Relaxed structures from a DFT study of Si on La's site next to a vacancy of La in La2O3 (P-3m1)

They can include metastable forms and reference structures, such as a clean host or a free molecule. Learned potentials proposed many of the starting structures, and made any amorphous part.

A periodic cell (La46O72Si, charge -2), relaxed in HSE06:
119
Lattice="0 13.5758 0 11.757 -6.7879 0 0 -6.7879 -12.2783" pbc="T T T"
Si 1.906 -5.634 -11.61
O 5.894 -7.914 -11.443
O 7.801 -4.561 -11.362
O 11.751 -4.527 -11.377
O 9.78 -1.197 -11.38
O 1.971 -1.086 -11.406
O 5.869 -1.12 -11.364
O 3.916 2.328 -11.377
O 9.836 -7.979 -11.31
O 1.95 -7.27 -11.306
O 3.336 -4.83 -11.314
O 7.886 2.253 -11.309
O 0.593 -4.891 -10.98
La 0.104 -2.403 -10.822
La 9.926 1.078 -10.791
La 1.962 1.154 -10.751
La 7.833 -9.056 -10.724
La 5.755 -5.679 -10.713
La 9.797 -5.681 -10.731
La 3.851 -2.288 -10.682
La 7.818 -2.282 -10.739
La 5.879 1.157 -10.742
La 0.006 4.578 -10.674
La 3.898 4.662 -10.71
O 5.677 -3.498 -9.365
O 9.989 -10.334 -9.326
O 5.837 3.442 -9.258
O 1.948 3.613 -9.34
O 4.28 -6.945 -9.163
O 7.83 -6.773 -9.193
O 9.833 -3.434 -9.198
O 3.912 0.009 -9.235
O 7.839 -0.034 -9.189
O 0.001 0.072 -9.156
O 2.045 -2.999 -9.107
O 11.506 -0.315 -9.041
La 0.025 9.029 -7.81
La 9.837 -7.908 -7.712
La 7.841 -4.589 -7.659
La 3.899 -4.515 -7.748
La 11.705 -4.533 -7.657
La 9.789 -1.157 -7.664
La 1.955 -1.1 -7.708
La 5.87 -1.101 -7.694
La 7.893 2.216 -7.735
La 3.95 2.304 -7.708
La 1.888 5.66 -7.715
La 5.897 5.66 -7.702
O 11.737 -9.078 -7.066
O 7.757 -2.335 -7.072
O 1.963 1.248 -7.05
O 5.902 1.159 -7.088
O 7.914 4.465 -7.12
O 1.972 7.918 -7.126
O 9.794 -5.667 -6.982
O 5.865 -5.619 -7.006
O 3.963 -2.265 -7.024
O 9.818 1.147 -7.032
O 3.887 4.531 -7.047
O 0 4.462 -6.922
O 9.767 -7.918 -5.295
O 3.895 -4.529 -5.27
O 1.976 -1.085 -5.272
O 5.853 -1.077 -5.277
O 3.951 2.254 -5.3
O 7.86 2.254 -5.276
O 1.915 5.699 -5.278
O 5.951 5.67 -5.261
O 0.024 8.993 -5.305
O 7.83 -4.575 -5.229
O 11.734 -4.554 -5.161
O 9.779 -1.119 -5.216
La 11.75 -9.068 -4.64
La 5.856 -5.661 -4.587
La 3.921 -2.26 -4.63
La 7.819 -2.292 -4.579
La 9.834 1.141 -4.6
La 1.975 1.178 -4.606
La 5.899 1.154 -4.606
La 7.864 4.513 -4.614
La 3.909 4.558 -4.633
La 1.95 7.919 -4.611
La 9.802 -5.681 -4.485
La 11.75 -2.286 -4.512
O 11.702 -7.178 -3.167
O 9.493 -3.248 -3.156
O 2.263 3.556 -3.225
O 5.763 -3.298 -3.073
O 3.848 0.078 -3.077
O 9.837 3.337 -3.079
O 5.883 3.383 -3.074
O 0.015 6.779 -3.067
O 3.978 6.777 -3.084
O 1.945 10.203 -3.08
O 7.674 0.059 -3.007
O 7.891 6.762 -3.046
La 1.865 -1.074 -1.695
La 3.824 2.304 -1.676
La 5.858 -1.103 -1.551
La 1.949 5.619 -1.552
La 7.95 -4.534 -1.502
La 9.842 -1.223 -1.51
La 7.791 2.223 -1.521
La 11.746 2.264 -1.525
La 5.879 5.659 -1.525
La 9.839 5.673 -1.537
La 3.919 9.12 -1.53
O 1.863 1.179 -0.98
O 3.803 -2.174 -0.851
O 9.785 1.094 -0.881
O 7.824 4.501 -0.883
O 1.975 7.937 -0.908
O 5.89 7.951 -0.891
O 9.729 -5.742 -0.801
O 7.819 -2.26 -0.835
O 5.744 1.202 -0.836
O 3.942 4.458 -0.805
O 0.033 4.61 -0.84
O 0.091 11.32 -0.787

A periodic cell (La46O72Si, charge -2), relaxed in DD-r2SCAN (22.5% exact exchange):
119
Lattice="0 13.59 0 11.7693 -6.795 0 0 -6.795 -12.2225" pbc="T T T"
Si 1.912 -5.643 -11.534
O 5.895 -7.926 -11.381
O 9.844 -7.983 -11.257
O 7.81 -4.567 -11.306
O 11.764 -4.528 -11.316
O 9.797 -1.195 -11.329
O 1.982 -1.097 -11.347
O 5.873 -1.128 -11.301
O 3.922 2.325 -11.313
O 7.896 2.252 -11.254
O 1.955 -7.275 -11.233
O 3.34 -4.845 -11.24
O 0.607 -4.901 -10.903
La 0.101 -2.398 -10.764
La 7.844 -9.068 -10.664
La 5.771 -5.691 -10.654
La 9.808 -5.687 -10.677
La 7.834 -2.284 -10.676
La 1.963 1.148 -10.687
La 9.942 1.081 -10.742
La 5.891 1.152 -10.682
La 3.902 4.658 -10.652
La 3.858 -2.301 -10.626
La 0.008 4.585 -10.621
O 9.984 -10.328 -9.282
O 5.708 -3.498 -9.306
O 1.949 3.59 -9.284
O 7.823 -6.782 -9.161
O 9.842 -3.423 -9.162
O 3.914 -0.002 -9.184
O 7.859 -0.035 -9.156
O 5.847 3.444 -9.212
O 4.262 -6.949 -9.099
O 2.044 -3.027 -9.051
O 0.011 0.047 -9.135
O 11.524 -0.296 -8.998
La 0.038 9.03 -7.791
La 9.851 -7.923 -7.685
La 3.9 -4.534 -7.716
La 1.961 -1.108 -7.67
La 5.874 -1.112 -7.666
La 7.905 2.22 -7.706
La 3.949 2.296 -7.676
La 1.9 5.669 -7.684
La 5.904 5.662 -7.662
La 7.846 -4.591 -7.631
La 11.725 -4.531 -7.63
La 9.803 -1.156 -7.628
O 5.91 1.154 -7.062
O 7.923 4.471 -7.087
O 1.975 7.922 -7.079
O 11.75 -9.092 -7.036
O 9.809 -5.674 -6.969
O 5.876 -5.629 -6.972
O 3.97 -2.276 -6.992
O 7.77 -2.334 -7.039
O 1.961 1.239 -7.018
O 9.829 1.151 -7.002
O 3.893 4.526 -7.014
O 0.004 4.468 -6.896
O 9.78 -7.924 -5.265
O 3.952 2.245 -5.266
O 0.025 9.001 -5.274
O 7.843 -4.581 -5.201
O 3.903 -4.54 -5.234
O 1.983 -1.094 -5.239
O 5.859 -1.084 -5.245
O 9.795 -1.12 -5.185
O 7.867 2.256 -5.245
O 1.922 5.698 -5.244
O 5.954 5.671 -5.227
O 11.747 -4.558 -5.148
La 11.763 -9.082 -4.618
La 5.87 -5.668 -4.554
La 3.926 -2.269 -4.6
La 7.831 -2.293 -4.554
La 9.844 1.139 -4.573
La 1.963 1.173 -4.568
La 5.905 1.152 -4.583
La 7.876 4.518 -4.584
La 3.915 4.553 -4.605
La 1.952 7.922 -4.577
La 9.821 -5.682 -4.457
La 11.765 -2.297 -4.477
O 11.732 -7.161 -3.165
O 2.251 3.545 -3.209
O 5.787 -3.317 -3.051
O 9.522 -3.259 -3.149
O 5.886 3.383 -3.054
O 9.846 3.354 -3.06
O 3.976 6.777 -3.051
O 1.947 10.207 -3.059
O 7.703 0.047 -2.995
O 3.86 0.064 -3.048
O 0.016 6.792 -3.046
O 7.888 6.766 -3.031
La 1.874 -1.074 -1.684
La 3.829 2.297 -1.664
La 7.953 -4.539 -1.502
La 9.85 -1.22 -1.511
La 5.863 -1.11 -1.546
La 7.802 2.228 -1.517
La 11.764 2.265 -1.521
La 1.955 5.621 -1.547
La 5.886 5.659 -1.52
La 9.849 5.677 -1.537
La 3.923 9.118 -1.521
O 1.868 1.178 -0.953
O 9.797 1.099 -0.879
O 7.837 4.505 -0.88
O 1.977 7.939 -0.898
O 5.897 7.953 -0.884
O 9.745 -5.746 -0.81
O 7.827 -2.263 -0.834
O 3.807 -2.184 -0.844
O 5.754 1.199 -0.831
O 3.947 4.45 -0.799
O 0.032 4.613 -0.84
O 0.094 11.334 -0.787

A periodic cell (La46O72Si, charge -2), relaxed in r2SCAN:
119
Lattice="0 13.632 0 11.8057 -6.816 0 0 -6.816 -12.2535" pbc="T T T"
Si 1.917 -5.66 -11.561
O 5.913 -7.95 -11.411
O 9.827 -1.197 -11.357
O 1.986 -1.101 -11.376
O 9.875 -8.007 -11.287
O 1.961 -7.301 -11.257
O 3.353 -4.858 -11.264
O 7.835 -4.582 -11.335
O 11.801 -4.543 -11.346
O 5.891 -1.131 -11.331
O 3.934 2.332 -11.342
O 7.921 2.258 -11.285
O 0.604 -4.914 -10.925
La 0.1 -2.405 -10.792
La 9.972 1.085 -10.769
La 7.868 -9.096 -10.69
La 5.789 -5.708 -10.68
La 9.839 -5.704 -10.703
La 3.871 -2.309 -10.653
La 7.857 -2.291 -10.702
La 1.969 1.153 -10.712
La 5.908 1.156 -10.708
La 3.913 4.673 -10.678
La 0.01 4.598 -10.648
O 10.014 -10.36 -9.306
O 5.726 -3.508 -9.331
O 1.954 3.601 -9.309
O 7.847 -6.804 -9.184
O 9.873 -3.434 -9.186
O 0.01 0.048 -9.157
O 3.926 -0.001 -9.208
O 7.882 -0.035 -9.178
O 5.866 3.456 -9.237
O 4.278 -6.972 -9.124
O 2.054 -3.035 -9.073
O 11.562 -0.3 -9.017
La 0.038 9.058 -7.814
La 9.882 -7.948 -7.706
La 7.871 -4.606 -7.653
La 3.913 -4.547 -7.739
La 11.76 -4.546 -7.652
La 1.967 -1.111 -7.692
La 5.893 -1.114 -7.687
La 7.93 2.226 -7.727
La 3.961 2.303 -7.697
La 1.905 5.686 -7.706
La 5.923 5.679 -7.683
La 9.833 -1.16 -7.649
O 11.786 -9.121 -7.055
O 7.793 -2.342 -7.056
O 5.929 1.158 -7.079
O 7.948 4.485 -7.103
O 1.982 7.946 -7.101
O 9.838 -5.692 -6.985
O 5.893 -5.646 -6.99
O 3.984 -2.283 -7.009
O 1.967 1.243 -7.035
O 9.861 1.154 -7.021
O 3.904 4.54 -7.033
O 0.004 4.48 -6.912
O 9.81 -7.948 -5.279
O 1.99 -1.097 -5.252
O 5.877 -1.087 -5.257
O 3.965 2.252 -5.279
O 7.893 2.262 -5.258
O 1.927 5.716 -5.258
O 0.026 9.029 -5.289
O 3.914 -4.554 -5.248
O 7.866 -4.596 -5.214
O 11.782 -4.573 -5.158
O 9.825 -1.123 -5.197
O 5.972 5.689 -5.238
La 11.8 -9.11 -4.627
La 5.887 -5.685 -4.564
La 3.938 -2.277 -4.61
La 7.855 -2.301 -4.563
La 9.876 1.143 -4.583
La 1.969 1.177 -4.578
La 5.924 1.156 -4.592
La 7.9 4.532 -4.593
La 3.926 4.568 -4.615
La 1.958 7.947 -4.587
La 9.851 -5.7 -4.466
La 11.801 -2.305 -4.486
O 11.768 -7.183 -3.172
O 9.553 -3.271 -3.158
O 2.256 3.555 -3.219
O 5.805 -3.328 -3.059
O 3.871 0.066 -3.054
O 5.906 3.393 -3.062
O 9.878 3.366 -3.067
O 0.018 6.813 -3.053
O 3.986 6.798 -3.059
O 1.953 10.237 -3.066
O 7.727 0.047 -2.999
O 7.915 6.787 -3.037
La 1.881 -1.076 -1.69
La 3.841 2.303 -1.669
La 5.881 -1.113 -1.552
La 1.961 5.64 -1.553
La 7.977 -4.554 -1.507
La 9.88 -1.223 -1.517
La 7.827 2.235 -1.523
La 11.801 2.273 -1.527
La 5.904 5.676 -1.526
La 9.88 5.694 -1.542
La 3.935 9.147 -1.527
O 1.867 1.185 -0.959
O 9.828 1.103 -0.882
O 7.861 4.519 -0.882
O 1.983 7.964 -0.9
O 5.915 7.977 -0.887
O 9.781 -5.761 -0.814
O 7.852 -2.271 -0.838
O 3.82 -2.19 -0.848
O 5.772 1.202 -0.834
O 3.959 4.465 -0.803
O 0.032 4.622 -0.845
O 0.095 11.37 -0.79
